Relaxed crystal structures

LiSbO3 (C2/m), relaxed in r2SCAN+U:
{"group": "C2/m", "cell": {"a": 5.304, "b": 9.03, "c": 5.291, "beta": 113.71}, "sites": [["Li", "4i", 0.6578, 0, 0.8558], ["Sb", "4h", 0, 0.1692, 0.5], ["O", "4i", 0.2204, 0, 0.7335], ["O", "8j", 0.2692, 0.3216, 0.7175]]}

LiGa2SbO6 (P1), relaxed in r2SCAN+U:
{"group": "P1", "cell": {"a": 5.161, "b": 5.156, "c": 5.196, "alpha": 102.25, "beta": 102.15, "gamma": 119.19}, "sites": [["Li", "1a", 0.635, 0.635, 0.835], ["Ga", "1a", 0.3221, 0.3211, 0.1414], ["Ga", "1a", 0.1396, 0.7954, 0.5025], ["Sb", "1a", 0.7937, 0.1366, 0.4971], ["O", "1a", 0.1985, 0.2001, 0.7444], ["O", "1a", 0.5546, 0.9102, 0.7017], ["O", "1a", 0.911, 0.5587, 0.7005], ["O", "1a", 0.7175, 0.721, 0.2479], ["O", "1a", 0.0286, 0.3599, 0.2661], ["O", "1a", 0.3644, 0.0285, 0.2638]]}

LiZnSbO3 (P-1), relaxed in r2SCAN+U:
{"group": "P-1", "cell": {"a": 5.296, "b": 5.44, "c": 7.401, "alpha": 75.02, "beta": 95.68, "gamma": 118.83}, "sites": [["Sb", "2i", 0.8209, 0.1313, 0.6815], ["Zn", "2i", 0.1738, 0.754, 0.8646], ["Li", "2i", 0.478, 0.3796, 0.8669], ["O", "2i", 0.1715, 0.1076, 0.7537], ["O", "2i", 0.8499, 0.3747, 0.8494], ["O", "2i", 0.5485, 0.7683, 0.8465]]}

LiSbSiO4 (P21), relaxed in r2SCAN+U:
{"group": "P2_1", "cell": {"a": 5.077, "b": 8.663, "c": 5.091, "beta": 121.82}, "sites": [["Sb", "2a", 0.8966, 0.885, 0.8701], ["Si", "2a", 0.2352, 0.0901, 0.554], ["Li", "2a", 0.5908, 0.9745, 0.2282], ["O", "2a", 0.2137, 1.0068, 0.8351], ["O", "2a", 0.9382, 0.0471, 0.2165], ["O", "2a", 0.5495, 1.0218, 0.5761], ["O", "2a", 0.2576, 0.2759, 0.5851]]}

LiGeSbO4 (P21), relaxed in r2SCAN+U:
{"group": "P2_1", "cell": {"a": 5.181, "b": 8.952, "c": 5.203, "beta": 121.95}, "sites": [["Sb", "2a", 0.8771, 0.885, 0.8591], ["Ge", "2a", 0.2127, 0.0874, 0.5411], ["Li", "2a", 0.5735, 0.9654, 0.2154], ["O", "2a", 0.1987, 0.0001, 0.8412], ["O", "2a", 0.897, 0.0463, 0.1841], ["O", "2a", 0.5385, 0.0134, 0.5565], ["O", "2a", 0.2441, 0.2802, 0.5752]]}

LiGeSbO4 (P1), relaxed in r2SCAN+U:
{"group": "P1", "cell": {"a": 5.105, "b": 4.907, "c": 5.223, "alpha": 93.21, "beta": 121.31, "gamma": 65.81}, "sites": [["Sb", "1a", 0.989, 0.77, 0.894], ["Ge", "1a", 0.126, 0.1874, 0.5046], ["Li", "1a", 0.6037, 0.9535, 0.2245], ["O", "1a", 0.223, -0.0211, 0.8383], ["O", "1a", 0.8553, 0.1137, 0.1626], ["O", "1a", 0.5288, 0.0653, 0.5506], ["O", "1a", 0.9525, 0.5727, 0.51]]}

LiSbSiO4 (P1), relaxed in r2SCAN+U:
{"group": "P1", "cell": {"a": 5.02, "b": 4.81, "c": 5.11, "alpha": 93.6, "beta": 121.5, "gamma": 64.51}, "sites": [["Sb", "1a", 0.989, 0.765, 0.894], ["Si", "1a", 0.116, 0.1866, 0.5008], ["Li", "1a", 0.5895, 0.9622, 0.2194], ["O", "1a", 0.2023, 0.9898, 0.8153], ["O", "1a", 0.8605, 0.1152, 0.1761], ["O", "1a", 0.5024, 0.066, 0.5488], ["O", "1a", 0.9431, 0.5583, 0.5009]]}

Li4AlSbO6 (C2), relaxed in r2SCAN+U:
{"group": "C2", "cell": {"a": 5.055, "b": 8.754, "c": 5.095, "beta": 109.29}, "sites": [["Li", "2a", 0, 0, 0], ["Li", "2a", 0, 0.3239, 0], ["Li", "2a", 0, 0.6815, 0], ["Al", "2b", 0, 0.1705, 0.5], ["Li", "2b", 0, 0.8387, 0.5], ["Sb", "2b", 0, 0.5049, 0.5], ["O", "4c", 0.2476, 0.0195, 0.7248], ["O", "4c", 0.2173, 0.3338, 0.728], ["O", "4c", 0.2607, 0.6615, 0.7255]]}
